Relaxed surfaces of AsFBaSr (P21/c)

Miller indices refer to the conventional cell with roughly a = 7.3 Å, b = 8.2 Å, c = 7.3 Å, beta = 103.0°. A slab's termination, or an adsorbate's site, needn't be the most stable one. Unless it was free, the lattice is the bulk crystal's, which may come from another functional.

A (11-1) slab (12 As, 12 Ba, 12 F and 12 Sr atoms), relaxed in r2SCAN+rVV10:
48
Lattice="9.2703 0 0 -4.4663 9.9668 0 0 0 29.163" pbc="T T F"
Ba 0.584 6.989 8.004
F 0.723 4.518 8.44
Sr 4.349 5.641 8.578
F 0.467 9.356 8.631
Ba 7.632 3.512 8.98
As -2.304 6.888 9.046
Sr 2.719 0.139 9.148
As 4.52 2.788 9.54
As 0.06 1.179 10.326
Sr 1.807 3.765 10.516
As 2.468 6.858 10.669
Ba 6.092 0.092 10.864
Sr 5.135 8.306 11.372
F -1.105 9.254 11.37
F -1.507 4.149 11.559
Ba -0.744 6.604 12.052
Ba 5.194 4.076 12.51
F 5.946 6.56 12.927
F 5.439 1.445 13.06
Sr -0.608 2.457 13.095
Ba 2.789 0.661 13.513
As 2.028 3.882 13.735
Sr 2.681 6.953 13.896
As 4.455 9.515 14.275
As 0.011 8.09 14.888
Sr 6.252 0.685 15.267
As 6.904 3.756 15.428
Ba -3.126 6.977 15.65
Sr 0.271 5.181 16.068
F 3.493 6.193 16.103
F 2.987 1.078 16.236
Ba 3.739 3.562 16.653
Ba 0.406 1.034 17.111
F 1.17 3.49 17.604
F -3.699 8.351 17.793
Sr -0.669 9.299 17.791
Ba 2.841 7.546 18.299
As 6.465 0.78 18.494
Sr 7.126 3.873 18.647
As -0.397 6.459 18.837
As 4.413 4.851 19.623
Sr -3.057 7.499 20.015
As 1.967 0.75 20.117
Ba 1.3 4.126 20.183
F 3.999 8.249 20.532
Sr 4.584 1.997 20.585
F -1.061 3.121 20.723
Ba 8.349 0.65 21.159

A (100) slab (8 As, 8 Ba, 8 F and 8 Sr atoms), relaxed in r2SCAN+rVV10:
32
Lattice="7.329 0 0 0 8.2886 0 0 0 28.4468" pbc="T T F"
Ba 6.881 0.883 8.116
Ba 3.217 3.261 8.116
F 2.584 5.585 8.303
F 6.249 6.848 8.303
As 2.438 0.543 9.414
As 6.103 3.601 9.414
Sr 0.726 6.032 9.794
Sr 4.39 6.401 9.794
Sr 4.343 1.903 11.429
Sr 0.678 2.241 11.429
As 2.683 4.576 11.873
As 6.348 7.857 11.873
F 3.022 1.355 13.413
F 6.686 2.79 13.413
Ba 5.553 5.133 13.484
Ba 1.888 7.3 13.484
Ba 5.441 0.989 14.963
Ba 1.776 3.155 14.963
F 0.643 5.499 15.034
F 4.307 6.934 15.034
As 0.981 0.431 16.574
As 4.646 3.713 16.574
Sr 6.651 6.048 17.018
Sr 2.986 6.385 17.018
Sr 2.939 1.887 18.653
Sr 6.603 2.257 18.653
As 1.226 4.687 19.033
As 4.891 7.746 19.033
F 1.08 1.441 20.144
F 4.745 2.704 20.144
Ba 4.112 5.028 20.33
Ba 0.448 7.405 20.33
